Relaxed crystal structures

C3N4 (P-6m2), no spin, relaxed in r2SCAN:
{"group": "P-6m2", "cell": {"a": 4.755, "c": 6.523}, "sites": [["N", "1a", 0, 0, 0], ["C", "3j", 0.1763, 0.8237, 0], ["N", "3j", 0.4965, 0.5035, 0], ["N", "1d", "1/3", "2/3", 0.5], ["C", "3k", 0.5102, 0.4898, 0.5], ["N", "3k", 0.8298, 0.1702, 0.5]]}
